Relaxed structures: amorphous SiO2/HfO2 with an oxide layer of 50% Tm and 50% W

Each slab has the added oxide between SiO2 below and HfO2 above. Learned potentials melted, quenched and relaxed it. DFT then relaxed only its middle, for up to 12 steps.

A slab (Hf24O114Si24Tm4W4), relaxed in r2SCAN:
170
Lattice="10.5 0 0 0 10.5 0 0 0 30" pbc="T T F"
O 1.002 2.716 5.333
O 2.104 0.169 5.396
O 2.278 7.878 5.355
O 9.487 4.816 5.451
O 1.642 5.239 5.462
O 3.65 2.209 5.599
O 10.461 9.365 5.658
Si 2.14 1.703 5.948
Si 0.465 4.179 5.876
Si 1.547 9.244 5.937
O 4.192 6.049 6.041
O 9.032 7.354 6.041
O 7.857 9.764 6.004
O 6.905 5.936 6.099
Si 2.596 6.413 6.06
O 5.622 3.816 6.198
Si 8.516 5.862 6.312
O 6.033 1.217 6.37
Si 4.952 2.414 6.546
Si 9.152 8.893 6.47
Si 5.515 5.344 6.713
Si 6.982 0.121 7.072
O 0.287 3.91 7.466
O 1.738 9.137 7.541
O 2.01 1.713 7.584
O 2.138 6.531 7.615
O 8.753 5.523 7.876
O 6.092 9.52 7.902
O 8.085 0.843 8.056
O 4.447 2.524 8.097
O 9.304 9.105 8.105
O 5.449 5.414 8.349
Si 2.284 7.912 8.438
O 3.814 0.083 8.464
Si 3.244 1.565 8.627
Si 9.769 4.477 8.566
O 3.886 8.082 8.686
Si 4.805 9.402 8.873
Si 8.777 10.247 9.094
O 9.121 3.357 9.482
O 0.018 5.48 9.662
O 1.37 7.784 9.745
O 9.88 0.55 9.935
Si 5.872 5.497 9.944
O 2.689 1.742 10.098
O 7.864 9.405 10.136
O 6.54 6.986 10.215
O 6.942 4.334 10.38
O 5.319 9.364 10.396
Si 0.861 6.489 10.585
Si 6.667 8.518 10.743
Si 8.326 3.666 10.873
O 4.607 5.221 10.896
O 2.144 5.754 11.164
Si 9.72 1.16 11.426
O 8.429 2.174 11.55
Si 2.26 1.995 11.627
O 0.638 1.86 11.804
Si 3.349 4.971 11.903
O 0.125 7.164 11.917
O 2.835 3.428 11.971
O 9.077 4.625 11.966
O 6.791 8.562 12.356
O 1.88 9.121 12.384
O 9.334 10.397 12.363
O 2.999 0.952 12.623
Si 0.89 8.027 13.051
O 4.335 9.246 13.292
Si 2.87 10.013 13.328
O 6.913 5.121 13.408
O 3.498 5.38 13.423
W 8.578 4.995 13.78
Si 9.347 10.078 13.941
W 6.042 9.107 13.987
O 10.456 8.876 14.132
O 1.693 7.237 14.211
O 0.13 4.231 14.287
O 8.878 6.577 14.52
O 8.004 9.371 14.508
O 9.757 0.913 14.684
Tm 2.036 5.165 14.902
O 2.345 10.07 14.855
O 5.872 0.089 14.962
O 8.298 3.698 15.103
O 6.015 7.752 15.072
O 1.823 2.571 15.531
Hf 10.127 2.682 15.495
Hf 1.417 8.386 16.008
Tm 7.989 7.801 16.258
O 3.8 5.288 16.427
O 4.208 1.197 16.528
O 1.174 6.456 16.547
W 2.459 1.341 16.723
O 3.391 7.949 16.686
O 7.615 1.803 16.805
O 10 8.719 16.907
Hf 6.21 0.58 17.017
O 9.979 3.758 17.172
O 0.21 1.361 17.275
Tm 7.793 3.946 17.314
O 8.472 6.058 17.3
O 1.966 10.144 17.288
W 4.123 6.581 17.563
O 5.884 6.873 17.668
O 6.854 9.246 17.665
O 2.566 2.311 18.24
Tm 10.326 6.484 18.174
O 6.015 4.261 18.392
Hf 0.173 10.061 18.483
O 1.264 8.232 18.655
O 5.86 1.113 18.914
Hf 0.04 2.797 18.872
O 0.716 4.747 19.071
O 3.587 5.672 19.164
O 8.627 2.782 19.313
O 4.258 8.112 19.286
Hf 6.25 8.171 19.394
O 8.935 0.052 19.553
O 0.955 1.059 19.62
O 8.564 7.727 19.614
Hf 7.34 1.385 20.107
Hf 5.433 4.578 20.122
Hf 2.439 8.429 20.269
Hf 2.724 1.597 20.35
Hf 2.165 4.819 20.388
O 3.744 3.419 20.481
O 3.22 10.232 20.493
O 6.096 6.487 20.685
O 0.495 9.417 20.719
O 6.807 9.764 20.752
O 6.397 3.003 20.92
O 1.181 3.067 20.878
O 1.457 6.628 20.906
Hf 8.951 9.019 20.901
O 2.414 1.28 22.496
O 7.661 1.276 22.484
O 2.417 4.777 22.503
O 7.664 4.782 22.487
O 2.414 8.273 22.496
O 7.662 8.274 22.491
O 5.134 1.268 22.685
O 10.389 1.278 22.686
O 5.139 4.771 22.693
O 10.39 4.775 22.69
O 5.138 8.269 22.691
O 10.389 8.276 22.684
Hf 1.007 3.026 22.985
Hf 6.25 3.02 22.968
Hf 1.008 6.526 22.981
Hf 6.256 6.521 22.979
Hf 1.005 10.025 22.976
Hf 6.251 10.021 22.974
Hf 3.67 1.267 24.081
Hf 8.917 1.275 24.07
Hf 3.673 4.768 24.086
Hf 8.917 4.775 24.073
Hf 3.67 8.267 24.082
Hf 8.92 8.275 24.073
O 7.625 3.027 24.436
O 2.378 10.024 24.448
O 7.626 10.031 24.442
O 2.378 3.02 24.46
O 4.821 3.015 24.504
O 10.065 3.024 24.506
O 2.378 6.527 24.458
O 4.821 6.517 24.509
O 7.627 6.526 24.452
O 10.067 6.527 24.5
O 4.821 10.017 24.506
O 10.067 10.025 24.499

A slab (Hf24O114Si24Tm4W4), relaxed in r2SCAN:
170
Lattice="10.5 0 0 0 10.5 0 0 0 30" pbc="T T F"
O 3.56 4.599 5.221
O 1.228 3.155 5.424
O 5.62 2.829 5.547
O 6.222 5.467 5.475
O 1.014 5.761 5.574
O 0.452 0.403 5.818
O 6.392 0.08 5.932
Si 5.069 4.354 5.867
Si 2.032 4.522 5.872
O 8.871 6.285 5.888
O 6.923 8.059 5.996
O 0.21 8.219 6.079
Si 7.275 6.494 6.23
Si 0.953 1.858 6.385
Si 10.4 6.647 6.375
Si 6.131 1.59 6.499
Si 7.186 9.444 6.811
Si 10.399 9.663 6.751
O 8.786 9.761 6.921
O 2.431 1.623 6.994
O 7.603 1.926 7.058
O 10.278 2.245 7.439
O 4.848 4.446 7.474
O 2.263 4.556 7.485
O 5.017 1.381 7.652
O 8.531 4.134 7.814
O 7.056 6.276 7.821
Si 8.781 2.547 7.946
O 0.083 6.417 7.985
Si 3.51 1.493 8.186
O 0.661 9.747 8.197
O 6.623 9.384 8.346
Si 3.548 4.322 8.443
Si 7.683 5.137 8.752
O 3.064 0.186 8.995
O 3.448 2.837 9.091
O 0.445 4.144 9.441
Si 10.423 5.689 9.418
Si 1.474 10.497 9.448
O 8.495 2.121 9.489
O 6.487 4.476 9.611
O 1.014 1.551 9.685
O 3.492 5.249 9.752
O 8.818 5.72 9.767
Si 6.233 9.241 9.885
O 5.415 7.914 10.318
Si 0.873 2.957 10.474
O 0.782 6.525 10.465
O 6.003 0.193 10.592
O 1.252 9.734 10.823
Si 8.585 2.38 11.089
Si 6.324 4.501 11.226
O 2.193 3.413 11.297
Si 3.283 4.629 11.268
O 7.352 8.874 11.29
O 10.085 2.792 11.448
O 7.378 3.332 11.692
O 4.804 4.179 11.708
O 6.718 6.01 11.71
Si 6.181 7.527 11.767
O 8.293 0.956 11.851
Si 6.992 10.483 11.914
Si 1.134 6.421 12.054
O 2.658 5.797 12.186
Si 1.672 9.412 12.405
O 3.265 9.476 12.501
O 1.105 7.888 12.638
O 10.488 5.497 12.696
O 5.62 7.965 13.142
O 6.42 0.188 13.371
O 0.939 10.196 13.587
O 9.158 3.517 13.833
Si 10.21 4.689 14.104
Tm 4.562 9.602 14.063
Tm 7.962 1.971 14.371
O 3.805 1.138 14.598
O 1.104 4.432 14.806
O 9.394 5.786 15.106
O 9.102 0.289 15.215
O 6.153 2.443 15.414
Tm 0.573 9.228 15.438
O 1.689 7.531 15.53
W 4.437 2.177 15.886
O 3.603 3.727 15.99
Tm 2.226 5.634 16.12
O 4.221 8.933 16.139
O 8.853 2.58 16.387
O 6.574 7.693 16.361
O 9.393 8.148 16.49
W 9.313 6.412 16.818
W 9.149 0.942 16.93
O 0.369 0.206 17.206
O 0.392 5.599 17.336
O 7.794 5.62 17.327
O 4.114 6.343 17.265
W 5.153 7.902 17.271
O 7.558 0.251 17.396
O 4.229 1.2 17.361
O 5.434 9.224 18.65
O 9.291 1.518 18.938
O 2.311 4.256 18.997
O 5.809 6.801 19.045
O 9.344 6.808 18.972
O 2.313 9.479 19.031
O 5.76 4.247 19.077
O 2.232 1.478 19.157
O 9.301 4.285 19.213
O 2.267 6.72 19.215
O 9.308 9.542 19.206
Hf 3.94 0.294 19.308
Hf 0.618 0.107 19.401
O 5.826 1.281 19.375
Hf 7.515 5.339 19.404
Hf 4.008 5.415 19.36
Hf 7.563 0.188 19.472
Hf 0.581 5.395 19.47
Hf 2.294 2.842 20.619
Hf 5.75 2.844 20.639
Hf 9.314 2.826 20.636
Hf 2.316 8.119 20.619
Hf 5.704 8.053 20.647
Hf 9.291 8.059 20.599
O 7.383 9.157 20.745
O 4.083 9.253 20.817
O 0.586 3.937 20.915
O 7.506 3.889 20.878
O 4.017 3.967 20.855
O 0.58 9.167 20.875
O 0.463 1.396 21.041
O 4.092 6.649 21.045
O 7.566 6.636 21.026
O 3.966 1.441 21.06
O 7.716 1.395 21.088
O 0.446 6.665 21.079
O 2.281 2.553 22.746
O 5.784 2.557 22.743
O 9.275 2.56 22.747
O 2.297 7.803 22.739
O 5.791 7.806 22.739
O 9.283 7.808 22.745
O 2.286 0.028 22.935
O 5.79 0.031 22.934
O 9.288 0.03 22.937
O 2.289 5.276 22.938
O 5.79 5.278 22.941
O 9.289 5.281 22.948
Hf 0.537 1.143 23.228
Hf 4.038 1.145 23.223
Hf 7.538 1.149 23.226
Hf 0.542 6.391 23.228
Hf 4.041 6.394 23.225
Hf 7.538 6.397 23.231
Hf 2.287 3.807 24.331
Hf 5.786 3.808 24.331
Hf 9.285 3.808 24.335
Hf 2.292 9.056 24.323
Hf 5.79 9.059 24.323
Hf 9.289 9.06 24.328
O 0.531 2.511 24.701
O 4.036 2.514 24.698
O 7.53 2.515 24.703
O 0.546 7.762 24.695
O 4.045 7.764 24.696
O 7.535 7.766 24.703
O 4.039 10.207 24.748
O 0.541 4.953 24.761
O 4.035 4.957 24.756
O 7.536 4.958 24.76
O 0.539 10.203 24.754
O 7.541 10.209 24.751

A slab (Hf24O114Si24Tm4W4), relaxed in r2SCAN:
170
Lattice="10.5 0 0 0 10.5 0 0 0 30" pbc="T T F"
O 8.038 7.598 5.269
O 9.515 9.741 5.291
O 1.297 8.131 5.354
O 1.598 0.231 5.519
O 1.614 5.299 5.471
O 8.597 4.931 5.654
O 6.602 9.758 5.747
O 2.584 2.646 5.768
Si 8.099 9.102 5.898
Si 0.568 9.525 5.852
O 4.185 0.449 6.229
Si 8.619 6.443 6.232
Si 1.216 6.733 6.195
O 0.085 3.268 6.266
Si 1.607 3.85 6.276
Si 2.69 1.112 6.351
O 10.165 6.702 6.634
Si 9.147 3.828 6.73
O 7.977 2.748 6.896
Si 5.559 10.349 6.887
O 2.138 6.81 7.53
O 8.351 9.051 7.51
O 0.426 9.484 7.478
O 6.371 1.012 7.634
O 7.773 6.522 7.605
O 2.039 4.202 7.795
O 2.243 1.185 7.921
O 9.152 0.88 8.096
Si 7.746 1.691 8.091
O 5.19 9.317 8.119
O 9.245 4.48 8.238
Si 9.56 9.828 8.266
Si 2.451 5.575 8.543
Si 8.066 5.465 8.786
O 4.051 5.562 8.788
O 6.657 4.666 8.865
Si 2.788 1.419 9.442
O 4.427 1.282 9.567
O 7.218 1.964 9.609
Si 5.454 5.557 9.594
Si 5.349 8.729 9.627
O 5.911 7.158 9.701
O 9.576 9.392 9.792
O 1.579 5.791 9.861
Si 5.927 1.126 10.21
O 2.534 2.869 10.175
O 8.498 6.085 10.197
O 1.893 0.357 10.263
O 6.161 10.002 10.334
O 3.961 8.571 10.431
O 5.306 4.731 11.014
Si 9.241 9.604 11.369
Si 1.436 5.956 11.458
O 8.318 0.34 11.74
O 5.888 1.983 11.667
Si 8.891 6.617 11.677
Si 2.354 3.091 11.789
Si 1.519 0.242 11.862
O 10.47 6.425 11.884
O 8.592 8.193 11.863
O 2.483 7.06 11.962
Si 3.491 8.336 11.976
Si 5.314 3.525 12.102
O 1.637 4.488 12.107
O 0.171 9.908 12.075
O 1.555 1.802 12.351
O 2.719 9.768 12.36
O 3.806 3.193 12.527
O 8.083 5.766 12.791
Tm 7.544 1.427 13.236
O 8.748 3.134 13.182
O 4.463 8.308 13.214
O 6.311 3.846 13.35
Si 7.89 4.394 13.623
O 6.793 10.027 14.247
O 1.589 0.247 14.517
Tm 3.401 9.739 14.522
O 4.684 1.019 15.14
O 8.129 4.658 15.226
O 8.806 0.922 15.314
O 2.261 8.183 15.682
O 8.816 8.528 15.666
W 7.789 9.968 15.693
Tm 0.599 1.204 15.94
O 10.461 3.408 16.27
O 2.598 1.899 16.744
Tm 0.194 7.987 16.662
O 3.948 9.721 16.714
W 9.103 4.373 16.821
O 4.526 6.877 16.804
W 4.24 1.283 16.865
O 9.6 6.111 17.009
O 6.768 10.104 17.148
W 3.297 8.007 17.221
O 0.459 10.03 17.224
O 5.279 2.694 17.259
O 7.961 3.2 17.542
O 1.841 6.782 17.641
O 4.553 0.648 18.662
O 10.065 4.472 18.879
O 4.867 8.198 18.945
O 2.503 8.817 18.871
O 10.039 1.368 19.023
Hf 6.302 3.242 19.006
O 4.971 4.877 19.028
O 7.445 5.032 19.047
O 10.362 8.103 18.965
O 7.429 8.203 19.12
O 2.034 1.265 19.224
O 2.099 4.542 19.213
O 7.106 1.257 19.252
Hf 0.836 6.204 19.314
Hf 6.181 9.916 19.32
Hf 0.79 10.085 19.251
Hf 6.076 6.553 19.483
Hf 0.834 2.901 19.601
O 4.679 2.832 20.382
Hf 3.608 4.649 20.541
Hf 3.535 1.152 20.566
Hf 8.663 1.252 20.562
Hf 8.722 4.716 20.616
Hf 8.838 8.198 20.562
Hf 3.525 8.317 20.609
O 9.857 9.982 20.692
O 9.885 6.385 20.763
O 7.369 3.112 20.932
O 4.634 6.52 20.898
O 2.103 6.601 20.858
O 4.746 9.977 20.851
O 9.916 2.999 20.999
O 7.41 9.945 21.024
O 2.219 2.941 21.124
O 7.368 6.503 21.092
O 2.121 9.937 21.056
O 3.291 1.239 22.701
O 8.542 1.238 22.706
O 3.289 4.739 22.704
O 8.541 4.738 22.707
O 3.292 8.238 22.7
O 8.543 8.237 22.706
O 0.763 1.238 22.894
O 6.013 1.238 22.898
O 0.761 4.739 22.898
O 6.011 4.736 22.898
O 0.762 8.239 22.897
O 6.016 8.237 22.897
Hf 1.877 2.99 23.185
Hf 7.129 2.988 23.19
Hf 1.877 6.49 23.184
Hf 7.128 6.486 23.188
Hf 1.879 9.988 23.183
Hf 7.129 9.988 23.188
Hf 4.542 1.236 24.288
Hf 9.794 1.237 24.289
Hf 4.54 4.736 24.288
Hf 9.791 4.737 24.292
Hf 4.542 8.237 24.285
Hf 9.792 8.238 24.29
O 0.44 2.986 24.712
O 3.246 2.99 24.66
O 5.688 2.987 24.715
O 8.498 2.99 24.665
O 0.439 6.488 24.713
O 3.245 6.493 24.659
O 5.686 6.486 24.71
O 8.496 6.489 24.664
O 0.44 9.988 24.71
O 3.247 9.991 24.657
O 5.688 9.986 24.71
O 8.497 9.991 24.663

A slab (Hf24O114Si24Tm4W4), relaxed in r2SCAN:
170
Lattice="10.5 0 0 0 10.5 0 0 0 30" pbc="T T F"
O 6.117 7.909 5.243
O 3.55 8.438 5.181
O 8.722 7.001 5.414
O 0.806 8.001 5.376
O 2.307 5.9 5.623
O 5.354 0.035 5.84
Si 2.321 7.546 5.803
O 6.654 5.325 5.884
Si 4.986 8.916 5.868
Si 7.18 6.887 5.974
O 6.625 2.439 6.245
Si 10.06 7.42 6.28
O 7.717 10.283 6.709
Si 6.469 0.862 6.765
O 0.992 3.598 6.816
Si 6.401 3.985 6.826
Si 1.484 5.181 6.871
O 0.138 6.085 7.041
O 9.618 8.591 7.332
O 4.889 4.062 7.396
O 2.421 7.739 7.418
O 7.299 7.582 7.459
O 4.834 8.659 7.474
Si 8.091 9.01 7.697
O 7.447 4.266 8.025
O 2.571 5.163 8.097
Si 1.266 2.675 8.151
O 0.709 1.144 8.264
O 2.889 2.609 8.342
Si 3.432 8.661 8.268
O 2.777 10.134 8.261
O 6.251 1.048 8.39
Si 3.678 4.028 8.462
O 7.786 9.47 9.189
Si 1.72 0.293 9.307
O 0.606 3.41 9.453
Si 7.433 4.958 9.497
Si 6.942 0.272 9.649
O 8.68 5.922 9.8
O 3.612 8.204 9.77
O 6.054 5.783 9.858
O 4.154 4.067 9.984
O 0.765 9.808 10.164
O 8.035 1.185 10.376
O 2.607 1.045 10.482
O 7.581 3.742 10.524
O 5.8 10.289 10.679
Si 4.851 5.248 10.817
O 10.279 7.553 10.833
Si 0.488 3.548 11.066
Si 9.538 6.179 11.158
Si 8.171 2.48 11.309
O 3.671 6.214 11.316
Si 3.478 7.816 11.319
O 0.202 5.09 11.382
Si 0.575 8.803 11.42
O 9.741 2.664 11.633
O 1.853 3.126 11.824
Si 2.792 1.807 11.912
O 2.066 8.33 11.922
O 5.524 4.635 12.141
O 4.778 8.351 12.105
Si 5.949 9.456 12.063
O 7.468 8.879 12.208
O 4.342 2.291 12.346
O 8.639 6.201 12.514
O 7.184 2.317 12.572
O 10.125 9.373 12.626
O 2.333 0.846 13.113
W 5.647 3.233 13.324
Si 8.656 9.165 13.321
O 5.66 10.394 13.329
O 8.205 0.059 14.064
O 7.107 4.5 14.056
W 8.296 5.803 14.388
O 8.578 7.976 14.449
Si 6.658 0.34 14.527
O 4.59 3.836 14.604
O 6.139 1.872 14.818
O 9.674 4.921 14.901
Hf 1.816 0.74 15.004
O 0.491 2.344 15.087
O 0.924 7.184 15.254
O 2.683 9.425 15.637
O 0.256 10.04 15.601
O 6.387 9.857 15.778
O 7.566 6.344 15.955
O 3.172 1.455 16.186
W 1.065 8.517 16.305
O 8.385 3.053 16.418
Tm 4.835 2.713 16.477
W 10.1 3.019 16.514
Tm 7.745 8.321 16.638
Tm 4.43 9.75 17.011
O 0.332 4.402 17.492
O 10.072 8.277 17.601
O 5.441 1.086 17.686
O 10.386 1.672 17.658
O 5.865 8.219 17.657
O 2.142 8.19 17.772
O 5.088 4.104 17.984
O 4.425 9.748 19.277
O 2.128 2.941 19.382
Hf 0.874 4.607 19.443
O 2.049 6.275 19.417
O 7.24 6.456 19.387
Hf 0.77 7.927 19.394
Hf 5.929 4.762 19.523
O 7.138 9.857 19.456
Hf 5.872 0.961 19.562
Tm 0.658 1.335 19.642
O 6.884 2.788 19.595
O 4.703 6.405 19.555
O 1.522 9.869 19.634
Hf 5.752 8.102 19.655
O 10.082 6.11 19.903
O 9.987 3.354 20.184
O 9.569 8.404 20.583
O 9.434 0.953 20.761
O 4.322 1.24 20.81
Hf 8.456 6.536 20.936
Hf 3.09 9.852 20.925
Hf 8.306 2.74 21.01
O 4.527 4.39 20.988
Hf 3.288 6.378 21.006
Hf 3.183 2.892 21.077
Hf 8.333 9.857 21.067
O 4.33 8.199 21.236
O 7.477 4.673 21.379
O 1.834 8.014 21.385
O 7.024 1.062 21.518
O 1.885 1.174 21.519
O 1.89 4.624 21.465
O 7.097 8.093 21.465
O 3.035 2.867 23.133
O 8.284 2.864 23.131
O 3.036 6.356 23.131
O 8.285 6.361 23.131
O 3.038 9.857 23.127
O 8.291 9.859 23.13
O 0.505 2.86 23.322
O 5.756 2.861 23.325
O 0.506 6.358 23.322
O 5.757 6.359 23.327
O 0.511 9.86 23.329
O 5.761 9.858 23.319
Hf 1.622 1.111 23.612
Hf 6.874 1.111 23.607
Hf 1.626 4.61 23.613
Hf 6.874 4.61 23.613
Hf 1.625 8.108 23.609
Hf 6.877 8.109 23.613
Hf 4.287 2.859 24.718
Hf 9.537 2.86 24.716
Hf 4.288 6.358 24.719
Hf 9.539 6.359 24.716
Hf 4.29 9.857 24.711
Hf 9.538 9.858 24.718
O 0.181 1.111 25.14
O 2.991 1.112 25.082
O 5.432 1.107 25.132
O 8.239 1.113 25.084
O 0.186 4.607 25.139
O 2.992 4.617 25.092
O 5.436 4.606 25.143
O 8.243 4.617 25.089
O 0.187 8.107 25.139
O 2.995 8.11 25.081
O 5.437 8.111 25.139
O 8.245 8.111 25.088

A slab (Hf24O114Si24Tm4W4), relaxed in r2SCAN:
170
Lattice="10.5 0 0 0 10.5 0 0 0 30" pbc="T T F"
O 10.174 3.996 5.291
O 0.719 6.55 5.359
O 10.313 9.225 5.451
O 7.575 3.194 5.593
O 9.475 1.37 5.682
O 2.319 4.42 5.669
O 6.128 1.006 5.769
O 4.923 3.544 5.943
Si 0.816 5 5.923
Si 9.132 2.937 5.999
Si 0.765 8.012 6.062
O 2.261 8.677 6.122
O 4.152 6.164 6.211
Si 10.264 0.127 6.336
Si 6.217 2.586 6.27
O 5.412 8.695 6.345
Si 3.755 4.588 6.442
O 3.888 0.28 6.522
O 1.303 0.606 6.552
Si 5.433 10.312 6.663
Si 2.505 10.096 6.924
Si 4.936 7.294 7.088
O 0.504 5.069 7.521
O 6.242 6.45 7.535
O 9.269 3.171 7.603
O 0.287 7.834 7.607
O 9.679 10.195 7.798
O 6.409 2.52 7.895
O 3.454 4.271 8.006
O 8.171 8.088 7.956
O 6.099 10.469 8.146
Si 9.75 4.507 8.388
O 4.032 7.667 8.392
Si 9.619 8.668 8.356
O 8.523 5.543 8.515
Si 7.463 6.754 8.528
O 2.544 9.824 8.517
Si 6.594 1.3 8.956
Si 2.681 8.105 9.128
O 2.181 6.44 9.243
Si 2.946 4.977 9.405
O 8.125 1.296 9.568
O 9.821 8.52 9.932
O 10.09 4.448 9.956
O 6.863 7.09 9.976
O 5.624 1.538 10.216
O 2.02 3.824 10.166
O 4.281 5.166 10.345
O 2.481 8.491 10.645
Si 0.591 3.697 10.964
Si 8.811 1.429 11.067
O 10.233 2.289 11.159
Si 6.686 7.46 11.532
Si 9.487 8.881 11.478
O 9.098 10.434 11.602
Si 5.96 1.89 11.764
Si 4.898 4.905 11.829
O 5.636 8.685 11.757
O 7.582 1.971 11.992
O 5.481 3.41 12.041
O 8.223 7.94 12.003
O 6.019 6.076 12.168
Si 2.015 8.415 12.188
O 0.415 8.747 12.228
O 0.91 4.499 12.393
O 5.223 0.708 12.615
O 2.07 6.908 12.78
O 3.179 9.38 12.818
O 3.639 4.897 12.858
Si 4.826 9.62 12.865
Si 2.135 5.35 13.169
O 9.945 2.592 14.207
O 5.282 9.161 14.312
O 1.071 8.871 14.704
O 1.85 5.082 14.754
Tm 10.23 4.36 15.017
O 1.84 1.421 15.388
O 5.306 4.928 15.375
O 7.805 1.178 15.623
Tm 10.091 1.316 15.721
O 8.196 4.783 15.718
O 4.758 1.314 15.751
O 6.974 7.183 15.827
O 2.969 7.412 16.044
Tm 4.904 8.459 16.174
W 6.693 5.532 16.334
W 1.483 8.514 16.315
Tm 3.347 5.248 16.48
W 6.389 1.322 16.623
W 3.003 1.345 16.66
O 3.116 9.906 16.667
O 0.082 3.147 16.765
O 0.416 7.098 16.805
O 0.365 9.999 16.935
O 3.301 3.112 16.962
O 6.201 3.1 17.05
O 6.013 10.071 17.136
O 5.043 6.523 17.247
O 1.931 1.271 18.301
O 6.968 5.229 18.346
O 1.77 5.066 18.427
O 7.032 1.3 18.548
O 1.704 8.449 18.612
O 4.516 1.397 18.709
Hf 0.376 3.322 18.729
O 9.707 4.997 18.74
O 9.812 1.446 18.762
O 4.427 4.85 18.928
Hf 0.419 6.728 18.91
O 6.874 8.372 18.89
O 4.406 8.495 18.863
O 9.682 8.453 18.888
Hf 5.615 3.221 19.029
Hf 0.402 10.147 18.985
Hf 5.624 6.749 19.173
Hf 5.758 10.094 19.208
Hf 3.056 1.429 20.222
Hf 8.392 1.458 20.239
O 1.869 3.134 20.192
Hf 2.927 4.925 20.25
Hf 8.332 4.979 20.235
O 7.143 3.253 20.285
Hf 8.292 8.399 20.317
Hf 2.97 8.452 20.264
O 1.83 6.681 20.424
O 1.868 10.248 20.429
O 7.127 6.572 20.594
O 7.184 10.251 20.589
O 4.375 3.086 20.733
O 9.645 3.212 20.652
O 4.316 6.693 20.747
O 9.654 6.662 20.698
O 4.376 10.228 20.749
O 9.655 10.237 20.713
O 3.231 1.446 22.382
O 8.482 1.448 22.386
O 3.222 4.932 22.385
O 8.472 4.932 22.386
O 3.229 8.435 22.384
O 8.481 8.435 22.384
O 0.505 1.437 22.576
O 5.756 1.441 22.579
O 0.499 4.934 22.581
O 5.748 4.94 22.585
O 0.506 8.432 22.573
O 5.752 8.437 22.58
Hf 4.635 3.188 22.871
Hf 9.882 3.184 22.872
Hf 4.635 6.687 22.872
Hf 9.887 6.683 22.869
Hf 4.641 10.19 22.868
Hf 9.892 10.184 22.866
Hf 1.973 1.437 23.964
Hf 7.224 1.44 23.969
Hf 1.968 4.932 23.968
Hf 7.219 4.937 23.972
Hf 1.972 8.432 23.964
Hf 7.222 8.437 23.966
O 3.259 3.186 24.342
O 8.509 3.188 24.347
O 3.26 6.685 24.339
O 8.512 6.685 24.337
O 3.263 10.189 24.333
O 8.515 10.189 24.333
O 0.818 3.184 24.398
O 6.068 3.188 24.401
O 0.82 6.685 24.397
O 6.07 6.692 24.402
O 0.824 10.183 24.391
O 6.075 10.188 24.394
